Relaxed crystal structures

LuCuS2 (Pnma), relaxed in HSE06:
{"group": "Pnma", "cell": {"a": 13.212, "b": 3.911, "c": 6.233}, "sites": [["Lu", "4c", 0.865, 0.25, -0.0033], ["Cu", "4c", 0.05, 0.25, 0.6125], ["S", "4c", 0.2075, 0.25, 0.77], ["S", "4c", 0.0383, 0.25, 0.2373]]}

LuCu3S3 (R-3), relaxed in HSE06:
{"group": "R-3", "cell": {"a": 6.69, "c": 18.904}, "sites": [["Lu", "6c", 0, 0, 0.3338], ["Cu", "18f", 0.3338, -0.0004, 0.2095], ["S", "18f", 0.3405, 0.0017, 0.0816]]}

LuS2 (P21/c), relaxed in HSE06:
{"group": "P2_1/c", "cell": {"a": 7.753, "b": 3.824, "c": 7.77, "beta": 90.03}, "sites": [["Lu", "4e", 0.2753, 0.2921, 0.131], ["S", "4e", 0.6298, 0.264, 0.1254], ["S", "4e", -0.0047, 0.341, 0.3884]]}

LuCu5S4 (P2/m), relaxed in HSE06:
{"group": "P2/m", "cell": {"a": 6.786, "b": 3.894, "c": 6.419, "beta": 90.21}, "sites": [["Lu", "1a", 0, 0, 0], ["Cu", "1d", 0.5, 0, 0], ["Cu", "2m", 0.3399, 0, 0.6395], ["Cu", "2n", 0.8444, 0.5, 0.623], ["S", "2m", 0.3102, 0, 0.2708], ["S", "2n", 0.8337, 0.5, 0.2376]]}

Lu4N2S3 (Pnnm), relaxed in HSE06:
{"group": "Pnnm", "cell": {"a": 6.528, "b": 14.305, "c": 3.715}, "sites": [["Lu", "4g", 0.2102, 0.0629, 0], ["Lu", "4g", 0.2911, 0.345, 0], ["N", "4g", 0.8788, 0.0834, 0], ["S", "2c", 0, 0.5, 0], ["S", "4g", 0.698, 0.2966, 0]]}

LuCu5S4 (R3m), relaxed in HSE06:
{"group": "R3m", "cell": {"a": 7.77, "c": 28.488}, "sites": [["Lu", "9b", 0.5009, 0.4991, 0], ["Cu", "3a", 0, 0, 0.1818], ["Cu", "9b", 0.5035, 0.4965, 0.194], ["Cu", "3a", 0, 0, 0.4135], ["Cu", "9b", 0.5001, 0.4999, 0.4164], ["Cu", "3a", 0, 0, 0.5847], ["Cu", "9b", 0.4962, 0.5038, 0.5839], ["Cu", "9b", 0.5043, 0.4957, 0.8027], ["S", "3a", 0, 0, 0.2795], ["S", "9b", 0.4976, 0.5024, 0.28], ["S", "3a", 0, 0, 0.5007], ["S", "9b", 0.4978, 0.5022, 0.4999], ["S", "3a", 0, 0, 0.7215], ["S", "9b", 0.5012, 0.4988, 0.7195]]}

LuCu5S4 (P21/m), relaxed in HSE06:
{"group": "P2_1/m", "cell": {"a": 6.794, "b": 7.881, "c": 6.466, "beta": 92.74}, "sites": [["Lu", "2a", 0, 0, 0], ["Cu", "2e", 0.5073, 0.25, 0.2732], ["Cu", "4f", 0.3685, 0.0664, 0.6332], ["Cu", "2e", 0.8142, 0.25, 0.5862], ["Cu", "2e", 0.8588, 0.75, 0.6153], ["S", "4f", 0.3131, 0.0022, 0.2673], ["S", "2e", 0.8339, 0.25, 0.215], ["S", "2e", 0.8568, 0.75, 0.2341]]}

LuAgCu4S4 (P2/m), relaxed in HSE06:
{"group": "P2/m", "cell": {"a": 6.798, "b": 3.887, "c": 6.392, "beta": 92.6}, "sites": [["Lu", "1a", 0, 0, 0], ["Ag", "1e", 0.5, 0.5, 0], ["Cu", "2m", 0.3419, 0, 0.65], ["Cu", "2n", 0.8305, 0.5, 0.609], ["S", "2m", 0.3174, 0, 0.2677], ["S", "2n", 0.8404, 0.5, 0.2352]]}

LuCu3BeS4 (Pc), relaxed in HSE06:
{"group": "Pc", "cell": {"a": 6.345, "b": 7.502, "c": 6.524, "beta": 88.02}, "sites": [["Lu", "2a", 0, 0.1402, 0.25], ["Be", "2a", 0.6069, 0.6207, 0.5768], ["Cu", "2a", 0.6209, 0.1376, 0.5706], ["Cu", "2a", 0.349, 0.3686, 0.4157], ["Cu", "2a", 0.3644, 0.8903, 0.4124], ["S", "2a", 0.2696, 0.6305, 0.5785], ["S", "2a", 0.2176, 0.1274, 0.5886], ["S", "2a", 0.7243, 0.3962, 0.3822], ["S", "2a", 0.74, 0.8656, 0.4266]]}

LuCu5S4 (P2/c), relaxed in HSE06:
{"group": "P2/c", "cell": {"a": 6.439, "b": 7.856, "c": 6.718, "beta": 90.73}, "sites": [["Lu", "2e", 0, 0.1276, 0.25], ["Cu", "2c", 0, 0.5, 0], ["Cu", "4g", 0.6392, 0.6235, 0.5592], ["Cu", "4g", 0.6243, 0.1187, 0.5828], ["S", "4g", 0.2698, 0.6417, 0.6], ["S", "4g", 0.2414, 0.1179, 0.5851]]}

LuAgCu4S4 (P21/c), relaxed in HSE06:
{"group": "P2_1/c", "cell": {"a": 6.403, "b": 15.727, "c": 6.681, "beta": 90.35}, "sites": [["Ag", "4e", -0.0022, 0.0541, 0.2541], ["Lu", "4e", 0.0027, 0.681, 0.7482], ["Cu", "4e", 0.3603, 0.0617, 0.5781], ["Cu", "4e", 0.3815, 0.1881, 0.0824], ["Cu", "4e", 0.3673, 0.5619, 0.5764], ["Cu", "4e", 0.3868, 0.6882, 0.0786], ["S", "4e", 0.2379, 0.1921, 0.4188], ["S", "4e", 0.2558, 0.0669, 0.9163], ["S", "4e", 0.243, 0.6918, 0.4155], ["S", "4e", 0.2607, 0.5673, 0.9132]]}

LuAgCu4S4 (P2/c), relaxed in HSE06:
{"group": "P2/c", "cell": {"a": 6.405, "b": 7.853, "c": 6.69, "beta": 89.76}, "sites": [["Lu", "2e", 0, 0.1372, 0.25], ["Ag", "2e", 0, 0.6063, 0.25], ["Cu", "4g", 0.6347, 0.6235, 0.5797], ["Cu", "4g", 0.6177, 0.1222, 0.5813], ["S", "4g", 0.2578, 0.6347, 0.584], ["S", "4g", 0.2409, 0.1173, 0.5825]]}

LuAgS2 (I41md), relaxed in HSE06:
{"group": "I4_1md", "cell": {"a": 5.35, "c": 11.93}, "sites": [["Lu", "4a", 0, 0, 0], ["Ag", "4a", 0, 0, 0.5375], ["S", "4a", 0, 0, 0.2233], ["S", "4a", 0, 0, 0.7723]]}

LuAgCu4S4 (P2/c), relaxed in HSE06:
{"group": "P2/c", "cell": {"a": 6.625, "b": 7.937, "c": 6.694, "beta": 89.73}, "sites": [["Lu", "2e", 0, 0.1267, 0.25], ["Ag", "2c", 0, 0.5, 0], ["Cu", "4g", 0.6309, 0.6266, 0.5434], ["Cu", "4g", 0.6225, 0.1147, 0.5838], ["S", "4g", 0.2834, 0.6506, 0.6104], ["S", "4g", 0.2392, 0.1158, 0.5867]]}

LuAgCu4S4 (Pc), relaxed in HSE06:
{"group": "Pc", "cell": {"a": 6.607, "b": 7.848, "c": 6.9, "beta": 90.11}, "sites": [["Lu", "2a", 0, 0.1339, 0.25], ["Ag", "2a", 0.6208, 0.1355, 0.5865], ["Cu", "2a", 0.0051, 0.4855, -0.0202], ["Cu", "2a", 0.6368, 0.6303, 0.53], ["Cu", "2a", 0.3591, 0.3807, 0.4241], ["Cu", "2a", 0.3237, 0.877, 0.4044], ["S", "2a", 0.2793, 0.6383, 0.5928], ["S", "2a", 0.7422, 0.3796, 0.3626], ["S", "2a", 0.2349, 0.1206, 0.5768], ["S", "2a", 0.7947, 0.8802, 0.4195]]}
